Relaxed surfaces of Pb3Te2Br2 (R-3m)

Miller indices refer to the conventional cell with roughly a = 4.5 Å, c = 41.8 Å. A slab's termination, or an adsorbate's site, needn't be the most stable one. Unless it was free, the lattice is the bulk crystal's, which may come from another functional.

A (0001) slab (2 Br, 3 Pb and 2 Te atoms), relaxed in RPBE:
7
Lattice="4.5344 0 0 -2.2672 3.9269 0 0 0 25.2779" pbc="T T F"
Br 0 0 6.97
Pb 0 2.618 8.642
Te 2.267 1.309 10.659
Pb 0 0 12.639
Te 0 2.618 14.619
Pb 2.267 1.309 16.636
Br 0 0 18.308

A (0001) slab with N added as an adsorbate (6 Br, 1 N, 9 Pb and 6 Te atoms, net moment 1 μB), relaxed in RPBE with the first 15 atoms held:
22
Lattice="0 7.8538 0 -6.8016 3.9269 0 0 0 25.2779" pbc="T T F"
Br 0 0 5.72
Br -2.267 3.927 5.72
Br -4.534 7.854 5.72
Pb -4.534 2.618 7.392
Pb 0 2.618 7.392
Pb -2.267 6.545 7.392
Te -2.267 1.309 9.409
Te -4.534 5.236 9.409
Te 0 5.236 9.409
Pb 0 0 11.389
Pb -2.267 3.927 11.389
Pb -4.534 7.854 11.389
Te -4.534 2.618 13.369
Te 0 2.618 13.369
Te -2.267 6.545 13.369
Pb -4.641 5.183 15.411
Pb -1.983 1.248 15.492
Pb -6.7 9.439 15.497
N -6.703 3.985 16.322
Br -2.286 3.949 17.042
Br -4.516 7.821 17.064
Br -6.737 3.962 18.222

A (0001) slab with N added as an adsorbate (6 Br, 1 N, 9 Pb and 6 Te atoms, net moment 1 μB), relaxed in RPBE with the first 15 atoms held:
22
Lattice="0 7.8538 0 -6.8016 3.9269 0 0 0 25.2779" pbc="T T F"
Br 0 0 5.72
Br -2.267 3.927 5.72
Br -4.534 7.854 5.72
Pb -4.534 2.618 7.392
Pb 0 2.618 7.392
Pb -2.267 6.545 7.392
Te -2.267 1.309 9.409
Te -4.534 5.236 9.409
Te 0 5.236 9.409
Pb 0 0 11.389
Pb -2.267 3.927 11.389
Pb -4.534 7.854 11.389
Te -4.534 2.618 13.369
Te 0 2.618 13.369
Te -2.267 6.545 13.369
Pb -0.071 5.154 15.218
Pb -2.386 9.164 15.199
Pb -4.636 5.216 15.918
Br -2.215 3.921 17.105
Br -4.511 7.946 17.098
Br -0.413 7.501 17.761
N -5.747 4.699 17.954

A (0001) slab with N added as an adsorbate (6 Br, 1 N, 9 Pb and 6 Te atoms), relaxed in RPBE with the first 15 atoms held:
22
Lattice="0 7.8538 0 -6.8016 3.9269 0 0 0 25.2779" pbc="T T F"
Br 0 0 5.72
Br -2.267 3.927 5.72
Br -4.534 7.854 5.72
Pb -4.534 2.618 7.392
Pb 0 2.618 7.392
Pb -2.267 6.545 7.392
Te -2.267 1.309 9.409
Te -4.534 5.236 9.409
Te 0 5.236 9.409
Pb 0 0 11.389
Pb -2.267 3.927 11.389
Pb -4.534 7.854 11.389
Te -4.534 2.618 13.369
Te 0 2.618 13.369
Te -2.267 6.545 13.369
N -6.444 6.852 15.368
Pb -6.435 9.188 15.878
Pb -4.422 5.723 15.968
Pb -1.61 1.798 16.233
Br -4.275 8.116 17.717
Br -6.447 4.192 17.776
Br -1.926 4.233 17.793

A (0001) slab with N added as an adsorbate (6 Br, 1 N, 9 Pb and 6 Te atoms), relaxed in RPBE with the first 15 atoms held:
22
Lattice="0 7.8538 0 -6.8016 3.9269 0 0 0 25.2779" pbc="T T F"
Br 0 0 5.72
Br -2.267 3.927 5.72
Br -4.534 7.854 5.72
Pb -4.534 2.618 7.392
Pb 0 2.618 7.392
Pb -2.267 6.545 7.392
Te -2.267 1.309 9.409
Te -4.534 5.236 9.409
Te 0 5.236 9.409
Pb 0 0 11.389
Pb -2.267 3.927 11.389
Pb -4.534 7.854 11.389
Te -4.534 2.618 13.369
Te 0 2.618 13.369
Te -2.267 6.545 13.369
N -6.792 7.343 15.269
Pb -6.794 9.701 15.583
Pb -1.985 2.419 16.247
Pb -4.796 6.342 16.238
Br -6.789 4.765 17.775
Br -2.163 4.802 17.803
Br -4.622 8.722 17.799

A (0001) slab (6 Br, 9 Pb and 6 Te atoms), relaxed in RPBE with the first 15 atoms held:
21
Lattice="0 7.8538 0 -6.8016 3.9269 0 0 0 25.2779" pbc="T T F"
Br 0 0 5.72
Br -2.267 3.927 5.72
Br -4.534 7.854 5.72
Pb -4.534 2.618 7.392
Pb 0 2.618 7.392
Pb -2.267 6.545 7.392
Te -2.267 1.309 9.409
Te -4.534 5.236 9.409
Te 0 5.236 9.409
Pb 0 0 11.389
Pb -2.267 3.927 11.389
Pb -4.534 7.854 11.389
Te -4.534 2.618 13.369
Te 0 2.618 13.369
Te -2.267 6.545 13.369
Pb -4.534 5.235 15.367
Pb -0.004 5.227 15.396
Pb -2.277 9.162 15.39
Br -2.26 3.922 17.064
Br -0.006 7.848 17.053
Br -4.536 7.861 17.065
